Relaxed point defects in NiCa2La2O8 (P21/c)

Each is one defect in a periodic cell, named by the atoms that it adds and removes. Nearby atoms may have rearranged, and its site needn't be the most stable one. Unless it was free, the lattice is the bulk crystal's, which may come from another functional.

Ca in place of one Ni atom (Ca17La16Ni7O64, charge -2), loosely relaxed in r2SCAN:
104
Lattice="-3.8319 6.2121 8.5196 3.8319 6.2121 -8.5196 -12.628 0 0.0088" pbc="T T T"
O -4.172 6.027 -7.724
O 1.879 5.942 -7.56
Ca -6.222 6.837 -7.171
Ca -0.004 6.911 -7.058
O -1.792 5.285 -7.001
O -7.983 5.25 -6.698
La -9.446 6.708 -5.464
La -3.139 6.745 -5.494
O -4.785 4.748 -5.199
O 1.556 4.744 -5.159
O -0.872 6.802 -4.548
O -7.302 6.899 -4.279
Ni 1.916 9.316 -4.26
O -1.562 5.557 -4.045
O -8 5.675 -3.75
O 0.213 3.293 -3.479
O -6.119 9.479 -3.489
O 0.216 9.47 -3.515
O -6.105 3.262 -3.442
O -10.359 7.668 -3.294
O -4.004 7.684 -3.284
La -5.67 5.685 -2.978
La 0.669 5.684 -2.992
Ca -1.863 2.542 -2.892
Ca -8.201 2.427 -2.834
O -3.703 4.065 -2.755
Ca -8.196 8.654 -2.849
O -3.713 10.29 -2.753
O -9.997 4.027 -2.741
Ca -1.834 8.801 -2.743
O -10.021 10.243 -2.741
O -0.73 7.128 -1.512
O -7.015 7.175 -1.466
Ca -8.838 5.563 -1.397
Ca -2.536 5.564 -1.375
La -11.324 2.583 -1.266
La -5.053 2.578 -1.258
La -11.418 8.798 -1.281
La -5.079 8.777 -1.267
O -0.65 10.428 -1.107
O -6.692 4.572 -0.951
O -0.387 4.565 -0.954
O -6.654 10.762 -0.94
O -10.924 6.379 -0.788
O -4.616 6.35 -0.804
O -2.795 2.49 -0.265
O -9.039 2.568 -0.323
O -9.128 8.701 -0.256
O -2.928 8.588 -0.152
Ca -0.001 -0.001 0
Ni -6.314 6.21 0.003
Ni 0 6.21 0
O -9.699 3.833 0.157
O -3.5 3.719 0.264
O -9.834 9.929 0.273
O -3.587 9.854 0.328
O -1.704 6.041 0.796
O -8.012 6.07 0.811
O -5.974 1.659 0.947
O -5.936 7.849 0.957
O -12.241 7.856 0.961
O -11.976 1.992 1.115
La -7.548 3.644 1.272
La -1.208 3.62 1.288
La -7.575 9.843 1.265
La -1.304 9.837 1.274
Ca -10.092 6.856 1.383
Ca -3.789 6.859 1.403
O -5.613 5.245 1.472
O -11.898 5.292 1.519
O -2.606 2.178 2.749
O -2.631 8.394 2.749
O -8.914 2.131 2.759
Ca -10.793 3.619 2.751
O -8.924 8.356 2.763
Ca -4.426 9.996 2.841
Ca -4.431 3.767 2.856
Ca -10.765 9.879 2.899
La -13.298 6.738 3
La -6.957 6.736 2.984
O -8.623 4.736 3.29
O -2.268 4.752 3.302
O -6.523 9.16 3.45
O -6.508 2.942 3.495
O -12.843 2.951 3.523
O -12.841 9.128 3.487
O -4.627 6.745 3.757
O -11.065 6.863 4.05
Ni -8.229 3.104 4.263
O -5.325 5.521 4.284
Ni -8.23 9.317 4.264
Ni -1.916 9.316 4.26
O -11.754 5.617 4.552
O -14.183 7.676 5.167
O -7.843 7.673 5.206
La -9.488 5.676 5.5
La -3.185 5.711 5.473
O -4.647 7.17 6.704
O -10.836 7.136 7.007
Ca -12.624 5.511 7.065
Ca -6.406 5.582 7.18
O -14.508 6.478 7.569
O -8.456 6.394 7.73
Ni -10.146 6.211 8.523

Ca in place of one O atom (Ca17La16Ni8O63, charge +2), loosely relaxed in r2SCAN:
104
Lattice="-3.8319 6.2121 8.5196 3.8319 6.2121 -8.5196 -12.628 0 0.0088" pbc="T T T"
O 2.088 5.965 -7.731
O -4.184 6.104 -7.702
O -8.118 5.207 -7.057
Ca 0.064 6.843 -7.116
Ca -6.289 6.922 -7.123
O -1.764 5.292 -6.997
La -9.43 6.71 -5.545
La -3.129 6.716 -5.485
O -4.703 4.726 -5.206
O 1.574 4.733 -5.136
O -7.112 6.757 -4.645
O -0.892 6.823 -4.488
Ni -10.665 9.28 -4.269
Ni -10.683 3.1 -4.185
Ni -4.354 9.305 -4.208
O -7.812 5.541 -4.095
O -1.569 5.569 -3.985
O -6.031 3.264 -3.477
O 0.245 9.403 -3.509
O 0.212 3.241 -3.446
O -6.053 9.506 -3.386
O -10.193 7.631 -3.276
O -3.968 7.656 -3.242
La -5.56 5.687 -3.03
La 0.644 5.69 -3.011
Ca -1.881 2.393 -2.922
Ca -1.846 8.66 -2.861
Ca -8.108 2.538 -2.832
O -3.621 4.026 -2.761
Ca -8.154 8.87 -2.785
O -10.012 10.285 -2.77
O -3.643 10.246 -2.704
O -10.008 4.071 -2.559
Ca -8.718 5.931 -1.914
O -6.955 7.208 -1.596
O -0.745 7.132 -1.46
La -11.471 2.276 -1.366
La -5.006 2.613 -1.267
Ca -2.524 5.509 -1.344
La -11.382 8.883 -1.288
La -5.051 8.761 -1.231
O -6.784 4.534 -1.119
O -0.471 10.672 -0.99
O -0.132 4.571 -0.854
O -6.701 10.835 -0.939
O -4.66 6.287 -0.756
O -10.914 6.553 -0.834
O -2.728 2.517 -0.277
O -9.023 8.728 -0.323
Ni -6.422 6.12 -0.084
O -2.922 8.589 -0.057
Ni -6.304 0.044 0.029
Ca -10.339 4.632 -0.034
Ni -12.612 6.286 0.035
Ni -0.06 12.313 -0.035
O -9.614 2.622 0.184
O -3.426 3.747 0.253
O -9.819 9.828 0.343
O -3.626 9.818 0.464
O -8.309 5.831 0.561
O -1.649 6.02 0.835
O -12.354 1.543 0.889
O -6.075 7.734 0.92
O -5.871 1.676 0.993
O -12.29 7.904 0.966
La -7.59 3.435 1.217
La -1.2 3.603 1.279
Ca -10.032 7.264 1.309
La -1.275 9.795 1.3
La -7.506 9.878 1.276
O -5.768 5.149 1.401
Ca -3.831 6.835 1.424
O -11.732 5.331 1.537
O -2.562 2.118 2.749
Ca -4.465 3.688 2.788
O -8.889 8.391 2.779
O -8.923 2.154 2.855
La -7.018 6.652 2.934
O -2.572 8.355 2.851
Ca -10.738 10.05 2.9
Ca -4.422 9.976 2.887
Ca -10.717 3.785 3.081
La -13.23 6.736 3.057
O -8.56 4.707 3.328
O -2.271 4.688 3.283
O -6.472 9.101 3.437
O -12.783 2.943 3.475
O -6.512 2.905 3.481
O -12.807 9.169 3.537
O -4.691 6.731 3.819
O -11.061 6.859 4.155
O -5.364 5.471 4.297
Ni -8.169 9.298 4.252
O -11.722 5.59 4.631
O -7.813 7.638 5.197
O -14.104 7.634 5.252
La -3.221 5.591 5.433
La -9.44 5.723 5.58
O -4.61 7.026 6.94
Ca -12.662 5.657 7.116
O -10.845 7.249 7.088
Ca -6.402 5.522 7.152
O -14.811 6.22 7.687
O -8.433 6.404 7.748

Ca in place of one O atom (Ca17La16Ni8O63, charge +4), relaxed in r2SCAN:
104
Lattice="-3.8319 6.2121 8.5196 3.8319 6.2121 -8.5196 -12.628 0 0.0088" pbc="T T T"
O -4.243 6.07 -7.757
O 2.051 5.99 -7.726
O -8.159 5.245 -7.064
O -1.814 5.293 -7.062
Ca -6.317 6.92 -7.138
Ca 0.016 6.877 -7.128
La -3.167 6.777 -5.573
La -9.427 6.733 -5.541
O -4.683 4.745 -5.218
O 1.535 4.771 -5.156
O -7.059 6.785 -4.726
O -0.918 6.871 -4.59
Ni -4.324 3.126 -4.248
Ni -10.714 3.158 -4.19
O -7.732 5.557 -4.185
Ni -10.663 9.299 -4.223
O -1.593 5.619 -4.07
O -6.025 3.305 -3.469
O 0.258 9.44 -3.487
O 0.187 3.3 -3.446
O -6.038 9.549 -3.445
O -3.947 7.736 -3.282
La -5.484 5.74 -3.084
La 0.581 5.755 -3.145
O -10.175 7.553 -3.075
Ca -1.901 2.461 -2.907
Ca -1.851 8.743 -2.899
Ca -8.131 2.631 -2.808
Ca -8.132 8.99 -2.762
O -3.643 10.322 -2.753
O -3.611 4.082 -2.742
O -10.016 10.325 -2.721
O -10.076 4.211 -2.532
Ca -8.556 5.947 -2.087
O -6.919 7.306 -1.635
La -11.54 2.343 -1.358
O -0.604 7.221 -1.444
La -5.038 2.645 -1.269
Ca -2.565 5.525 -1.336
La -5.039 8.848 -1.273
O -6.742 4.629 -1.175
La -11.403 9.008 -1.222
O -0.489 10.712 -1.005
O -6.785 10.831 -1.019
O -0.154 4.725 -0.898
O -4.663 6.365 -0.77
Ca -10.401 4.926 -0.282
O -9.24 2.404 -0.241
O -2.744 2.559 -0.247
Ni -6.423 6.209 -0.132
O -9.284 8.547 -0.075
O -2.884 8.609 -0.094
Ni -6.357 0.05 -0.022
Ni -0.103 12.349 -0.038
Ni -0.139 6.35 0.089
O -3.442 3.77 0.308
O -8.441 5.886 0.416
O -3.592 9.828 0.433
O -9.959 9.74 0.537
O -10.197 3.069 0.698
O -12.424 1.548 0.88
O -5.951 1.688 0.937
O -1.743 6.007 0.87
O -6.096 7.802 0.9
O -12.259 7.896 0.937
La -7.606 3.609 1.226
La -7.568 9.877 1.236
La -1.191 3.582 1.31
La -1.289 9.848 1.302
O -5.802 5.233 1.368
Ca -3.89 6.938 1.391
O -11.78 5.401 1.45
Ca -10.097 7.134 1.701
O -2.55 2.124 2.801
O -8.873 2.183 2.816
Ca -4.449 3.748 2.777
O -8.854 8.416 2.842
Ca -4.469 10.01 2.841
O -2.583 8.405 2.859
Ca -10.724 10.072 2.89
Ca -10.699 3.742 2.986
La -6.97 6.724 2.975
La -13.301 6.782 3.111
O -2.221 4.673 3.321
O -8.584 4.797 3.27
O -6.496 2.991 3.434
O -6.467 9.132 3.444
O -12.785 2.923 3.527
O -12.834 9.222 3.545
O -4.617 6.736 3.764
O -11.06 6.898 4.031
Ni -8.17 3.158 4.267
O -5.326 5.504 4.262
O -11.713 5.628 4.516
O -7.799 7.681 5.227
O -14.118 7.706 5.276
La -3.232 5.635 5.452
La -9.453 5.759 5.533
O -4.636 7.079 6.93
O -10.86 7.274 7.016
Ca -6.433 5.581 7.144
Ca -12.683 5.812 7.052
O -14.853 6.274 7.691
O -8.477 6.418 7.728

Ca in place of one O atom (Ca17La16Ni8O63, charge +1, atomic moments summing to 1 μB), loosely relaxed in r2SCAN:
104
Lattice="-3.8319 6.2121 8.5196 3.8319 6.2121 -8.5196 -12.628 0 0.0088" pbc="T T T"
O 2.086 5.964 -7.737
O -4.182 6.104 -7.7
Ca -6.294 6.916 -7.114
Ca 0.073 6.852 -7.119
O -8.119 5.218 -7.045
O -1.763 5.293 -7
La -9.442 6.739 -5.524
La -3.12 6.712 -5.478
O -4.714 4.734 -5.211
O 1.582 4.726 -5.135
O -7.107 6.76 -4.642
O -0.862 6.811 -4.521
Ni -10.681 3.09 -4.182
Ni -4.355 9.289 -4.195
O -7.78 5.517 -4.123
O -1.541 5.558 -4.016
O -6.039 3.265 -3.477
O 0.229 9.414 -3.514
O 0.216 3.236 -3.443
O -6.06 9.483 -3.381
O -10.048 7.417 -3.208
O -3.959 7.638 -3.23
La -5.558 5.684 -3.024
La 0.68 5.698 -3.012
Ca -1.88 2.379 -2.935
Ca -1.838 8.667 -2.856
Ca -8.11 2.508 -2.849
O -3.625 4.034 -2.775
Ca -8.181 8.829 -2.819
O -10.008 10.29 -2.772
O -3.65 10.225 -2.684
O -9.998 4.039 -2.545
Ca -8.723 5.918 -1.946
O -6.942 7.188 -1.579
O -0.725 7.137 -1.488
Ca -2.516 5.521 -1.358
La -11.477 2.28 -1.346
La -5.002 2.604 -1.279
La -11.359 8.877 -1.325
La -5.043 8.741 -1.208
O -6.755 4.516 -1.091
O -0.46 10.666 -0.983
O -0.115 4.578 -0.859
O -6.695 10.829 -0.932
O -10.906 6.558 -0.819
O -4.65 6.278 -0.731
O -2.702 2.538 -0.327
O -9.025 8.736 -0.316
Ni -6.412 6.109 -0.064
Ni -6.303 0.041 0.026
Ca -10.332 4.634 -0.04
Ni -12.599 6.298 0.018
O -2.932 8.573 -0.02
Ni -0.058 12.316 -0.029
O -9.617 2.628 0.226
O -3.422 3.758 0.2
O -9.82 9.844 0.337
O -3.619 9.824 0.468
O -8.304 5.824 0.579
O -1.63 6.042 0.788
O -12.356 1.549 0.894
O -6.074 7.727 0.938
O -5.873 1.674 0.986
O -12.286 7.922 0.95
La -7.587 3.434 1.232
La -1.228 3.639 1.29
Ca -10.043 7.26 1.306
La -1.272 9.803 1.296
La -7.51 9.881 1.276
O -5.767 5.148 1.435
O -11.724 5.344 1.534
Ca -3.793 6.751 1.508
O -2.585 2.151 2.707
Ca -4.459 3.696 2.806
O -8.9 8.399 2.772
O -8.914 2.14 2.866
La -7.045 6.655 2.942
O -2.577 8.359 2.853
Ca -10.744 10.044 2.889
Ca -4.416 9.977 2.884
La -13.247 6.723 3.039
Ca -10.719 3.775 3.07
O -2.458 4.957 3.132
O -8.56 4.691 3.344
O -12.794 2.981 3.448
O -6.485 9.121 3.428
O -6.512 2.897 3.495
O -12.807 9.158 3.535
O -4.808 6.812 3.936
O -11.047 6.853 4.147
Ni -14.518 3.105 4.222
Ni -8.179 9.307 4.246
O -5.43 5.515 4.387
O -11.718 5.587 4.623
O -7.83 7.645 5.19
O -14.107 7.625 5.255
La -3.214 5.597 5.396
La -9.444 5.697 5.58
O -4.601 7.027 6.947
Ca -6.386 5.522 7.137
Ca -12.675 5.627 7.114
O -10.85 7.236 7.082
O -14.805 6.228 7.697
O -8.429 6.4 7.741

Ca in place of one O atom (Ca17La16Ni8O63, charge +3, atomic moments summing to 0.9 μB), loosely relaxed in r2SCAN:
104
Lattice="-3.8319 6.2121 8.5196 3.8319 6.2121 -8.5196 -12.628 0 0.0088" pbc="T T T"
O -4.239 6.081 -7.753
O 2.052 5.987 -7.729
O -8.152 5.257 -7.063
O -1.812 5.302 -7.07
Ca -6.318 6.934 -7.146
Ca 0.024 6.897 -7.138
La -3.16 6.78 -5.573
La -9.43 6.736 -5.541
O -4.683 4.751 -5.214
O 1.536 4.774 -5.16
O -7.047 6.785 -4.738
O -0.893 6.861 -4.636
Ni -4.324 3.131 -4.246
Ni -10.718 3.159 -4.195
O -7.722 5.559 -4.195
Ni -10.667 9.294 -4.21
O -1.576 5.611 -4.124
O -6.028 3.309 -3.471
O 0.181 3.295 -3.46
O 0.253 9.434 -3.482
O -6.042 9.553 -3.445
O -3.951 7.738 -3.288
La -5.481 5.743 -3.074
La 0.564 5.754 -3.123
O -10.164 7.521 -3.054
Ca -1.899 2.471 -2.899
Ca -1.843 8.716 -2.891
Ca -8.134 2.596 -2.839
Ca -8.137 8.961 -2.759
O -3.643 10.32 -2.753
O -3.607 4.093 -2.73
O -10.017 10.311 -2.71
O -10.063 4.199 -2.543
Ca -8.556 5.921 -2.079
O -6.918 7.297 -1.636
O -0.603 7.218 -1.479
La -11.541 2.365 -1.358
La -5.033 2.641 -1.273
Ca -2.55 5.531 -1.254
La -5.041 8.842 -1.27
O -6.734 4.624 -1.161
La -11.404 8.973 -1.211
O -0.482 10.713 -1.001
O -6.783 10.827 -1.017
O -0.151 4.691 -0.904
O -4.667 6.371 -0.761
O -9.224 2.401 -0.254
Ca -10.421 4.942 -0.287
O -2.754 2.523 -0.237
Ni -6.427 6.212 -0.127
O -9.274 8.565 -0.066
O -2.886 8.625 -0.109
Ni -6.357 0.051 -0.027
Ni -0.102 12.356 -0.037
Ni -0.103 6.345 0.079
O -3.463 3.738 0.312
O -8.445 5.886 0.409
O -3.6 9.844 0.426
O -9.925 9.802 0.5
O -10.181 3.074 0.683
O -12.423 1.554 0.881
O -5.956 1.691 0.928
O -1.819 6.005 0.947
O -6.113 7.811 0.898
O -12.223 7.916 0.95
La -7.61 3.618 1.223
La -7.571 9.88 1.239
La -1.207 3.625 1.306
La -1.284 9.84 1.296
O -5.806 5.24 1.378
Ca -3.878 6.945 1.405
O -11.75 5.378 1.477
Ca -10.103 7.12 1.7
O -2.555 2.128 2.808
O -8.875 2.191 2.811
Ca -4.443 3.756 2.782
O -8.857 8.425 2.84
Ca -4.466 10.023 2.836
O -2.594 8.418 2.854
Ca -10.727 10.073 2.874
Ca -10.712 3.752 2.981
La -6.969 6.732 2.972
La -13.306 6.776 3.059
O -2.221 4.655 3.346
O -8.584 4.802 3.273
O -6.494 2.989 3.436
O -6.466 9.137 3.449
O -12.785 2.918 3.537
O -12.836 9.229 3.539
O -4.626 6.745 3.781
O -11.064 6.902 4.038
Ni -8.171 3.16 4.266
O -5.328 5.502 4.264
O -11.727 5.639 4.525
O -7.798 7.684 5.222
O -14.131 7.701 5.264
La -3.235 5.627 5.457
La -9.466 5.762 5.527
O -4.636 7.077 6.929
O -10.866 7.268 7.012
Ca -6.43 5.572 7.146
Ca -12.692 5.785 7.065
O -14.85 6.286 7.695
O -8.48 6.412 7.717

Ca in place of one O atom (Ca17La16Ni8O63, charge -1, atomic moments summing to 2.9 μB), loosely relaxed in r2SCAN:
104
Lattice="-3.8319 6.2121 8.5196 3.8319 6.2121 -8.5196 -12.628 0 0.0088" pbc="T T T"
O 2.105 6.025 -7.746
O -4.204 6.103 -7.728
Ca -6.292 6.95 -7.146
O -8.127 5.253 -7.013
O -1.8 5.285 -6.988
Ca 0.079 6.764 -7.023
La -9.443 6.753 -5.504
La -3.158 6.754 -5.503
O 1.401 4.979 -5.267
O -4.713 4.743 -5.202
O -7.093 6.779 -4.612
O -0.962 6.883 -4.441
Ni -10.702 3.166 -4.201
Ni -4.367 9.331 -4.211
O -7.778 5.545 -4.08
O -1.613 5.606 -3.965
O -6.041 3.263 -3.469
O 0.198 3.257 -3.456
O 0.224 9.41 -3.49
O -6.067 9.511 -3.382
O -3.997 7.681 -3.297
O -10.05 7.419 -3.174
La -5.546 5.687 -2.981
La 0.677 5.714 -3.037
Ca -1.875 2.384 -2.92
Ca -1.861 8.658 -2.854
Ca -8.137 2.564 -2.823
O -3.635 4.015 -2.773
Ca -8.167 8.81 -2.813
O -3.652 10.242 -2.689
O -9.995 10.26 -2.741
O -10.021 4.084 -2.538
Ca -8.719 5.928 -1.814
O -6.944 7.222 -1.568
O -0.735 7.153 -1.487
La -11.416 2.229 -1.44
Ca -2.472 5.483 -1.393
La -5.011 2.604 -1.254
La -11.364 8.848 -1.285
La -5.028 8.743 -1.221
O -6.735 4.536 -1.069
O -0.449 10.678 -0.952
O -0.179 4.579 -0.874
O -6.721 10.842 -0.95
O -4.458 6.369 -0.848
O -10.961 6.54 -0.794
O -2.687 2.562 -0.359
O -9.083 8.674 -0.226
Ni -6.327 6.16 -0.069
O -2.878 8.681 -0.095
Ni -6.312 0.043 0.027
Ca -10.502 4.565 -0.038
Ni -0.025 6.3 0.017
Ni -0.048 12.34 -0.018
O -9.584 2.614 0.099
O -3.421 3.763 0.192
O -9.885 9.776 0.429
O -3.583 9.919 0.401
O -8.632 5.652 0.664
O -1.671 6.04 0.797
O -12.33 1.596 0.877
O -6.016 7.787 0.947
O -5.877 1.67 0.996
O -12.35 7.917 0.968
La -7.621 3.536 1.192
La -1.246 3.645 1.3
La -7.54 9.883 1.258
La -1.29 9.858 1.335
Ca -3.772 6.786 1.423
Ca -10.132 7.181 1.409
O -5.725 5.19 1.455
O -11.831 5.322 1.553
O -2.596 2.157 2.723
O -8.945 2.22 2.82
Ca -4.472 3.713 2.805
O -8.89 8.392 2.775
O -2.593 8.378 2.821
La -7.011 6.678 2.937
Ca -4.426 9.951 2.867
Ca -10.741 10.063 2.906
Ca -10.731 3.842 3.087
La -13.311 6.76 3.085
O -2.457 4.946 3.166
O -8.556 4.753 3.388
O -6.493 9.128 3.435
O -6.528 2.939 3.476
O -12.794 2.977 3.466
O -12.817 9.212 3.542
O -4.805 6.819 3.997
O -11.014 6.852 4.064
Ni -14.517 3.093 4.246
Ni -8.181 9.305 4.251
O -5.452 5.533 4.45
O -11.656 5.575 4.544
O -7.827 7.645 5.198
La -3.195 5.571 5.42
O -13.916 7.383 5.414
La -9.432 5.716 5.585
O -4.584 7.027 6.946
Ca -12.691 5.751 6.992
O -10.818 7.25 7.062
Ca -6.382 5.524 7.159
O -14.811 6.195 7.73
O -8.422 6.399 7.773

La in place of one Ca atom (Ca15La17Ni8O64, charge +1), loosely relaxed in r2SCAN:
104
Lattice="-3.8319 6.2121 8.5196 3.8319 6.2121 -8.5196 -12.628 0 0.0088" pbc="T T T"
O -4.153 6.073 -7.754
O 2.108 6.029 -7.735
Ca 0.056 6.904 -7.16
O -8.122 5.233 -7.001
O -1.755 5.292 -7.022
La -6.222 6.791 -7.044
La -9.523 6.731 -5.5
La -3.065 6.735 -5.492
O -4.838 4.798 -5.264
O 1.543 4.737 -5.194
O -7.237 6.831 -4.539
O -0.865 6.836 -4.489
Ni -4.411 3.126 -4.275
Ni -4.386 9.315 -4.243
O -7.902 5.578 -4.036
O -1.556 5.585 -3.995
O -6.114 3.279 -3.47
O 0.203 3.261 -3.452
O -6.098 9.484 -3.452
O 0.21 9.487 -3.469
O -10.336 7.668 -3.303
O -4 7.667 -3.301
La -5.655 5.696 -3.002
La 0.662 5.678 -2.967
Ca -1.878 2.45 -2.874
Ca -8.179 8.644 -2.874
Ca -8.18 2.444 -2.848
O -3.702 4.072 -2.781
Ca -1.854 8.663 -2.848
O -3.678 10.249 -2.751
O -9.996 10.253 -2.765
O -9.997 4.031 -2.729
O -7.034 7.139 -1.513
O -0.703 7.157 -1.491
Ca -8.844 5.556 -1.39
Ca -2.532 5.555 -1.393
La -11.394 2.583 -1.27
La -5.063 2.603 -1.271
La -11.369 8.803 -1.262
La -5.065 8.786 -1.269
O -6.707 4.554 -0.954
O -6.675 10.793 -0.953
O -0.399 10.761 -0.959
O -0.372 4.574 -0.934
O -10.91 6.382 -0.774
O -4.616 6.366 -0.798
O -2.795 2.502 -0.285
O -9.112 8.725 -0.264
O -2.829 8.684 -0.251
O -9.153 2.439 -0.196
Ni -6.291 0.016 -0.014
Ni -12.623 6.224 0.018
Ni -6.322 6.202 -0.007
Ni -0.03 12.397 -0.012
O -3.484 3.741 0.233
O -9.792 9.977 0.234
O -9.867 3.653 0.344
O -3.518 9.926 0.263
O -8.029 6.034 0.792
O -1.704 6.06 0.8
O -5.921 1.661 0.949
O -5.949 7.85 0.941
O -12.266 1.608 0.953
O -12.232 7.872 0.971
La -7.557 3.629 1.265
La -1.247 3.636 1.268
La -7.545 9.842 1.257
La -1.275 9.809 1.266
Ca -10.088 6.865 1.396
Ca -3.789 6.877 1.389
O -11.914 5.286 1.52
O -5.612 5.273 1.502
O -2.635 2.175 2.748
O -8.938 8.387 2.742
O -8.937 2.157 2.798
O -2.636 8.371 2.772
Ca -10.773 3.834 2.912
Ca -4.454 3.768 2.867
Ca -10.79 9.883 2.887
Ca -4.444 9.992 2.875
La -13.292 6.726 3.015
La -6.981 6.751 2.988
O -8.589 4.747 3.316
O -2.302 4.75 3.305
O -12.835 2.939 3.465
O -6.517 2.934 3.468
O -12.853 9.136 3.489
O -6.535 9.184 3.452
O -11.036 6.828 4.023
O -4.746 6.844 4.014
Ni -1.916 3.108 4.254
Ni -14.549 9.303 4.284
O -11.728 5.591 4.546
O -5.436 5.599 4.517
O -14.165 7.657 5.237
O -7.86 7.707 5.191
La -9.456 5.696 5.527
La -3.181 5.682 5.51
Ca -12.644 5.54 7.044
O -4.551 7.131 7.017
O -10.839 7.16 7.008
Ca -6.372 5.53 7.121
O -14.756 6.348 7.735
O -8.422 6.394 7.712

La in place of one Ni atom (Ca16La17Ni7O64, charge -1), loosely relaxed in r2SCAN:
104
Lattice="-3.8319 6.2121 8.5196 3.8319 6.2121 -8.5196 -12.628 0 0.0088" pbc="T T T"
O -4.187 6.044 -7.737
O 1.76 5.862 -7.512
Ca -6.18 6.863 -7.114
O -1.806 5.296 -7.008
Ca -0.056 6.937 -7.037
O -8.008 5.287 -6.685
La -3.153 6.747 -5.496
La -9.487 6.691 -5.315
O -4.8 4.77 -5.213
O 1.545 4.75 -5.127
O -0.881 6.813 -4.547
Ni -4.407 3.122 -4.261
O -7.322 6.919 -4.258
Ni -10.714 3.122 -4.236
Ni -10.712 9.32 -4.23
O -1.571 5.565 -4.05
O -7.994 5.686 -3.717
O -6.106 3.279 -3.454
O -6.122 9.495 -3.496
O 0.207 9.474 -3.511
O 0.216 3.3 -3.441
O -4.017 7.689 -3.296
O -10.356 7.68 -3.247
La -5.663 5.694 -2.976
La 0.628 5.709 -2.964
Ca -1.897 2.589 -2.885
Ca -8.172 2.468 -2.839
O -3.715 4.09 -2.753
Ca -8.189 8.711 -2.814
Ca -1.845 8.774 -2.768
O -3.726 10.28 -2.773
O -9.981 4.072 -2.749
O -10.04 10.27 -2.726
O -0.742 7.139 -1.493
O -7.02 7.202 -1.459
Ca -8.827 5.617 -1.386
La -5.044 2.589 -1.263
La -11.241 2.709 -1.282
Ca -2.549 5.567 -1.348
La -11.433 8.826 -1.257
La -5.098 8.777 -1.274
O -0.662 10.444 -1.07
O -6.692 4.587 -0.958
O -6.681 10.778 -0.956
O -0.386 4.578 -0.929
O -10.937 6.387 -0.775
O -4.62 6.358 -0.809
O -2.721 2.484 -0.294
O -9.009 2.588 -0.339
O -2.93 8.584 -0.183
O -9.168 8.714 -0.212
Ni -6.331 0.014 -0.005
La -0.138 0.215 0.038
Ni -12.632 6.229 0.029
Ni -6.313 6.222 0.002
O -9.652 3.871 0.125
O -3.45 3.686 0.267
O -3.593 9.845 0.307
O -9.875 9.934 0.334
O -8.004 6.091 0.821
O -1.708 6.062 0.824
O -5.986 1.673 0.943
O -12.246 7.87 0.978
O -5.938 7.861 0.958
O -11.889 2.124 1.153
La -7.532 3.668 1.276
La -1.197 3.677 1.334
La -1.334 9.778 1.289
La -7.58 9.857 1.265
O -5.602 5.245 1.45
Ca -10.084 6.871 1.392
Ca -3.804 6.878 1.394
O -11.9 5.321 1.541
O -8.915 2.149 2.757
O -2.582 2.16 2.766
Ca -10.789 3.644 2.768
Ca -4.433 3.75 2.835
O -8.922 8.366 2.769
O -2.647 8.403 2.777
Ca -10.758 9.88 2.875
Ca -4.439 10.018 2.852
La -13.291 6.76 3.025
La -6.949 6.75 2.989
O -2.263 4.743 3.317
O -8.621 4.752 3.291
O -6.51 2.94 3.492
O -12.849 9.151 3.487
O -6.524 9.177 3.454
O -12.844 2.95 3.557
O -4.599 6.717 3.694
O -11.079 6.888 4.075
O -5.292 5.485 4.197
Ni -8.235 3.112 4.255
O -11.77 5.644 4.581
O -14.171 7.701 5.194
O -7.862 7.699 5.199
La -3.203 5.706 5.415
La -9.499 5.695 5.492
O -4.819 7.067 6.578
O -10.839 7.16 7.003
Ca -12.634 5.569 7.051
Ca -6.519 5.462 7.172
O -14.547 6.514 7.576
O -8.476 6.408 7.731
